Relaxed structures: Pmmm KAuO2(011) on P42/mnm TiO2(110)

1 cell of KAuO2(011) on 1 of TiO2(110), with [100] along [001]; the film is strained by −2.2% and −4.4% in the plane and +4.0% along its normal. The learned potential PET-MAD placed the film on the substrate, for up to three pairs of terminations. DFT then relaxed up to 6 Å on each side of the interface, with the rest of the substrate held and the rest of the film rigid, and the same atoms of each slab alone.

The interface (8 Au, 8 K, 40 O and 12 Ti atoms), relaxed in r2SCAN+rVV10:
68
Lattice="2.9574 0 0 0 6.4877 0 0 0 57.6" pbc="T T F"
O 0.01 6.484 7.262
Ti 1.497 0.003 8.324
O 1.484 2.026 8.39
O 1.485 4.46 8.396
Ti 0.004 3.245 8.718
O 0 0.003 9.801
O 0 3.242 10.515
Ti 0.012 6.487 11.653
O 1.478 1.298 11.762
O 1.478 5.187 11.761
Ti 1.478 3.243 11.873
O 0 3.244 13.049
O 0 0 13.753
Ti 1.479 0 15.023
O 1.479 1.974 15.023
Ti 0 3.244 15.023
O 1.479 4.514 15.023
O 0 0 16.293
O 0 3.244 16.997
Ti 0 0 18.267
O 1.479 1.27 18.267
Ti 1.479 3.244 18.267
O 1.479 5.218 18.267
O 0 3.244 19.537
O 0 0 20.241
Ti 1.494 0.053 21.48
O 1.477 1.962 21.51
Ti 0.027 3.29 21.536
O 1.482 4.529 21.485
O 2.955 6.469 22.802
O 2.957 3.292 23.436
Ti 2.948 0.006 24.704
O 1.476 1.274 24.765
Ti 1.464 3.233 24.786
O 1.476 5.264 24.883
O 2.954 3.26 25.953
O 2.955 0.088 26.861
Au 1.476 1.092 27.789
K 1.476 4.383 27.879
O 2.955 2.053 28.729
O 2.953 4.857 30.131
K 1.475 2.667 30.957
Au 1.474 5.918 30.963
O 2.953 0.492 31.794
O 2.953 3.211 33.225
K 1.473 1.017 34.065
Au 1.473 4.26 34.063
O 2.951 5.308 34.906
O 2.953 1.468 36.354
Au 1.473 2.517 37.192
K 1.473 5.761 37.194
O 2.951 3.565 38.035
O 2.953 6.212 39.483
Au 1.473 0.774 40.321
K 1.473 4.018 40.323
O 2.951 1.822 41.164
O 2.953 4.468 42.612
K 1.473 2.275 43.452
Au 1.473 5.518 43.451
O 2.951 0.078 44.293
O 2.951 2.753 45.731
Au 1.473 3.85 46.509
K 1.473 0.609 46.577
O 2.951 4.932 47.307
O 2.953 0.961 49.005
K 1.477 5.316 49.591
Au 1.475 2.132 49.692
O 2.954 3.289 50.354

The strained slab of Pmmm KAuO2(011) alone (8 Au, 8 K and 16 O atoms), relaxed in r2SCAN+rVV10:
32
Lattice="2.9574 0 0 0 6.4877 0 0 0 38.4" pbc="T T F"
O 2.941 6.457 7.632
Au 1.463 1.117 8.298
K 1.464 4.423 8.34
O 2.942 2.294 8.975
O 2.946 4.832 10.634
K 1.469 2.67 11.366
Au 1.468 5.919 11.427
O 2.946 0.522 12.218
O 2.951 3.201 13.665
K 1.471 1.007 14.505
Au 1.471 4.25 14.503
O 2.95 5.298 15.346
O 2.951 1.458 16.794
Au 1.471 2.507 17.633
K 1.471 5.752 17.634
O 2.95 3.555 18.475
O 2.951 6.202 19.923
Au 1.471 0.764 20.762
K 1.471 4.008 20.763
O 2.95 1.812 21.604
O 2.951 4.459 23.052
K 1.471 2.265 23.892
Au 1.471 5.508 23.891
O 2.95 0.069 24.733
O 2.95 2.744 26.171
Au 1.471 3.84 26.949
K 1.472 0.599 27.017
O 2.95 4.923 27.747
O 2.951 0.951 29.445
K 1.475 5.306 30.031
Au 1.473 2.122 30.132
O 2.952 3.279 30.794
